Relaxed structures: C2/c Lu2SiO5(10-1) on P-4m2 InGaSb2(001) [zincblende (100)]

1 cell of Lu2SiO5(10-1) on 4 of InGaSb2(001), with [010] along [110]; the film is strained by +2.6% and −4.2% in the plane and +0.4% along its normal. The learned potential PET-MAD placed the film on the substrate, for up to three pairs of terminations. DFT then relaxed up to 6 Å on each side of the interface, with the rest of the substrate held and the rest of the film rigid, and the same atoms of each slab alone.

The interface (16 Ga, 16 In, 32 Lu, 80 O, 32 Sb and 16 Si atoms), relaxed in r2SCAN+rVV10:
192
Lattice="4.4447 4.4447 0 -8.8893 8.8893 0 0 0 57.6" pbc="T T F"
Ga 2.224 2.224 6.721
Sb -2.216 4.168 6.728
Sb 2.224 4.727 6.733
Ga -2.22 6.669 6.721
Sb -6.661 8.612 6.728
Sb -2.221 9.171 6.733
In 0.003 0.003 8.515
In -4.442 4.448 8.515
In 0 4.449 8.518
In -4.445 8.893 8.518
Sb 0.005 2.225 10.249
Sb -4.439 6.67 10.249
Sb -0.005 6.671 10.25
Sb -4.45 11.116 10.25
Ga -2.222 2.222 11.717
Ga 2.222 2.222 11.717
Ga -6.667 6.667 11.717
Ga -2.222 6.667 11.717
Sb -2.222 4.445 13.204
Sb 2.222 4.445 13.204
Sb -6.667 8.889 13.204
Sb -2.222 8.889 13.204
In 0 0 14.911
In -4.445 4.445 14.911
In 0 4.445 14.911
In -4.445 8.889 14.911
Sb 0 2.222 16.619
Sb -4.445 6.667 16.619
Sb 0 6.667 16.619
Sb -4.445 11.112 16.619
Ga -2.222 2.222 18.105
Ga 2.222 2.222 18.105
Ga -6.667 6.667 18.105
Ga -2.222 6.667 18.105
Sb -2.222 4.445 19.592
Sb 2.222 4.445 19.592
Sb -6.667 8.889 19.592
Sb -2.222 8.889 19.592
In 0 0 21.299
In -4.445 4.445 21.299
In 0 4.445 21.299
In -4.445 8.889 21.299
Sb 0 2.222 23.007
Sb -4.445 6.667 23.007
Sb 0 6.667 23.007
Sb -4.445 11.112 23.007
Ga -2.222 2.222 24.494
Ga 2.222 2.222 24.494
Ga -6.667 6.667 24.494
Ga -2.222 6.667 24.494
Sb -2.177 4.443 25.947
Sb 2.283 4.472 25.971
Sb -6.644 8.881 25.965
Sb -2.272 8.885 25.995
In 0.05 4.359 27.648
In -4.419 4.483 27.594
In 0.072 0.113 27.711
In -4.503 8.709 27.766
Sb -0.25 6.684 29.22
Sb -4.861 11.146 29.236
Sb 0.321 2.315 29.561
Sb -4.389 6.499 29.608
Ga 2.226 6.54 29.927
Ga -2.458 10.465 29.873
O 1.95 5.584 31.618
O -2.95 9.518 31.561
O 0.189 0.196 32.065
O -2.185 6.736 32.103
Lu 0.052 6.737 32.31
Lu -4.347 11.271 32.275
O -3.159 3.974 32.417
O -5.992 10.066 32.476
Si 3.167 5.097 32.601
Si -2.581 8.257 32.554
Lu 1.166 2.231 33.082
Lu -4.172 5.789 33.05
O 2.728 3.72 33.352
O -1.204 8.629 33.351
O -0.029 4.431 33.623
O -3.819 7.965 33.554
O -0.945 1.843 33.651
O -6.292 6.935 33.66
Lu -2.026 3.662 34.204
Lu -5.612 8.952 34.239
O 0.752 6.748 34.404
O -4.24 10.647 34.38
O -3.666 5.012 34.96
Si 0.322 5.285 34.981
O -6.94 10.637 34.986
Si -2.772 11.06 34.967
Lu 3.356 3.489 35.482
Lu -0.979 8.05 35.485
O -1.098 5.757 35.633
O -7.677 8.056 35.598
O 1.377 4.562 35.942
O -2.081 10.008 35.957
O -1.718 3.328 36.424
O -5.272 8.663 36.443
O -0.573 0.836 36.725
O -2.775 7.526 36.724
Lu -2.819 5.294 36.912
Lu -7.235 9.776 36.913
Si -1.083 2.227 37.418
Si -4.16 8.034 37.424
O -0.164 8.44 37.365
O -5.925 11.57 37.363
Lu 1.587 4.322 38.118
Lu -1.817 9.815 38.125
O 0.254 2.668 38.226
O -4.583 6.685 38.235
O 2.318 6.3 38.601
O -3.801 9.107 38.593
O -0.238 5.534 38.709
O -3.01 11.616 38.713
O -2.616 4.716 39.084
O -6.67 9.592 39.077
Lu 0.494 7.51 39.191
Lu -4.994 10.909 39.181
O 2.246 3.395 39.943
Si -1.279 5.16 39.892
Si -7.093 8.241 39.883
O -0.887 9.15 39.943
Lu 0.439 2.115 40.422
Lu -4.028 6.498 40.418
O -1.788 6.524 40.62
O -8.429 8.783 40.629
O -0.704 4.056 40.903
O -6.025 7.61 40.897
O 0.668 7.213 41.364
O -4.654 10.764 41.356
O -1.371 1.593 41.631
O -3.567 8.299 41.642
Lu 3.098 3.817 41.84
Lu -1.329 8.326 41.841
O 1.288 2.542 42.317
O -4.472 5.673 42.315
Si 1.737 6.581 42.376
Si -4.075 9.663 42.37
Lu -0.365 3.917 43.077
Lu -5.85 7.314 43.07
O 1.315 5.232 43.187
O -2.737 10.105 43.178
O -2.348 3.21 43.545
O -5.118 9.292 43.553
O -1.557 5.719 43.665
O -7.674 8.526 43.661
O -0.773 8.139 44.029
O -5.608 12.153 44.036
Lu -3.541 5.011 44.133
Lu -6.943 10.502 44.143
Si -1.196 6.789 44.835
Si -4.271 12.597 44.844
O 0.566 3.253 44.895
O -5.191 6.387 44.895
Lu 1.869 5.046 45.37
Lu -2.553 9.551 45.374
O -2.568 7.306 45.544
O -0.352 0.632 45.555
O -0.121 6.167 45.868
O -3.645 11.533 45.885
O -3.282 4.817 46.303
O -6.756 10.242 46.306
O -2.106 2.369 46.608
O -4.323 9.044 46.567
Lu 0.135 2.43 46.796
Lu -4.358 6.816 46.788
Si -2.596 3.765 47.288
O 1.57 4.195 47.347
Si -5.688 9.562 47.275
O -1.71 9.845 47.361
O -1.183 4.199 47.974
O -6.12 8.162 47.989
Lu 0.18 5.852 48.166
Lu -3.324 11.259 48.197
O 0.923 7.857 48.575
O -5.318 10.493 48.553
O 0.68 2.019 48.819
O -3.96 6.264 48.82
Lu 2.266 3.447 49.199
O -1.475 7.021 49.212
Lu -0.954 9.139 49.205
O -4.517 12.888 49.296
O 0.64 4.667 49.928
O -2.135 10.797 49.949
Si 0.415 0.934 50.05
Si -2.839 6.559 50.009
Lu -1.19 3.664 50.148
Lu -5.559 8.179 50.144
O -0.8 1.672 50.829
O -2.584 5.154 50.766
O -3.528 7.829 50.75
O -7.037 9.589 50.758

The strained slab of C2/c Lu2SiO5(10-1) alone (32 Lu, 80 O and 16 Si atoms), relaxed in r2SCAN+rVV10:
128
Lattice="4.4447 4.4447 0 -8.8893 8.8893 0 0 0 33.6" pbc="T T F"
O -1.683 7.357 7.108
O 1.872 5.653 7.388
O -2.828 9.919 7.405
O 0.144 0.318 7.668
Lu 0.268 6.955 7.886
Si -2.467 8.457 8
Lu -4.236 11.387 7.959
O -5.912 10.188 8.121
O -3.121 4.252 8.205
Si 3.118 5.179 8.28
O -3.783 7.869 8.801
Lu 1.198 2.287 8.874
Lu -4.37 5.8 8.964
O 2.785 3.784 9.103
O -1.337 8.649 9.211
O -0.926 1.884 9.379
O 0.03 4.311 9.428
O -6.154 7.08 9.617
Lu -5.393 9.056 9.855
Lu -2 3.7 9.982
O 0.739 6.769 10.038
O -4.112 10.746 10.018
Si 0.349 5.309 10.671
O -6.854 10.592 10.69
O -3.713 5.025 10.769
Si -2.733 11.141 10.811
Lu 3.362 3.555 11.233
Lu -1.002 8.03 11.243
O -1.104 5.747 11.308
O -7.767 8.011 11.552
O 1.398 4.654 11.699
O -2.12 9.997 11.744
O -5.235 8.688 12.134
O -1.744 3.354 12.187
O -0.559 0.89 12.459
O -2.788 7.525 12.478
Lu -7.213 9.794 12.647
Lu -2.824 5.305 12.678
O -0.175 8.466 13.12
O -5.935 11.597 13.118
Si -1.093 2.253 13.173
Si -4.171 8.06 13.179
Lu 1.576 4.349 13.873
Lu -1.828 9.841 13.88
O 0.244 2.695 13.981
O -4.593 6.711 13.989
O -3.812 9.134 14.347
O 2.308 6.327 14.356
O -0.248 5.561 14.463
O -3.02 11.643 14.468
O -2.627 4.743 14.839
O -6.681 9.619 14.831
Lu 0.483 7.537 14.946
Lu -5.004 10.935 14.936
Si -1.29 5.187 15.647
Si -7.104 8.268 15.638
O 2.236 3.422 15.698
O -0.898 9.177 15.698
Lu 0.429 2.141 16.177
Lu -4.039 6.525 16.173
O -1.798 6.551 16.374
O -8.44 8.81 16.384
O -0.714 4.083 16.658
O -6.036 7.637 16.652
O 0.657 7.239 17.119
O -4.665 10.79 17.11
O -1.382 1.62 17.386
O -3.577 8.326 17.396
Lu 3.087 3.843 17.595
Lu -1.339 8.353 17.596
O 1.278 2.569 18.072
O -4.482 5.699 18.07
Si 1.727 6.608 18.131
Si -4.085 9.69 18.125
Lu -0.375 3.944 18.832
Lu -5.86 7.341 18.825
O 1.304 5.259 18.941
O -2.748 10.131 18.933
O -2.359 3.237 19.299
O -5.129 9.318 19.308
O -1.567 5.745 19.42
O -7.685 8.552 19.415
O 3.271 3.29 19.791
O -0.783 8.166 19.783
Lu -3.551 5.038 19.888
Lu -6.953 10.529 19.898
O 0.555 3.28 20.65
O -5.201 6.414 20.65
Si -1.206 6.815 20.59
Si -4.282 12.623 20.599
Lu 1.859 5.072 21.125
Lu -2.563 9.578 21.129
O -0.362 0.658 21.31
O -2.579 7.333 21.299
O -0.132 6.194 21.622
O -3.655 11.559 21.64
O -3.292 4.844 22.058
O -6.767 10.269 22.061
O -4.333 9.071 22.322
O -2.116 2.396 22.363
Lu -4.368 6.842 22.542
Lu 0.125 2.457 22.55
Si -2.607 3.792 23.043
Si -5.699 9.589 23.029
O 1.559 4.221 23.102
O -1.72 9.871 23.116
O -1.194 4.225 23.729
O -6.131 8.188 23.744
Lu 0.17 5.878 23.921
Lu -3.335 11.286 23.952
O 0.912 7.883 24.33
O -5.329 10.519 24.307
O 0.669 2.046 24.574
O -3.97 6.291 24.574
Lu 2.255 3.474 24.954
O -1.486 7.048 24.967
Lu -0.964 9.166 24.96
O -4.528 12.914 25.051
O 0.63 4.694 25.683
O -2.145 10.824 25.704
Si 0.405 0.961 25.805
Si -2.849 6.585 25.764
Lu -1.2 3.691 25.903
Lu -5.569 8.206 25.899
O -2.594 5.18 26.52
O -3.538 7.856 26.505
O -7.047 9.616 26.513
O -0.81 1.698 26.584
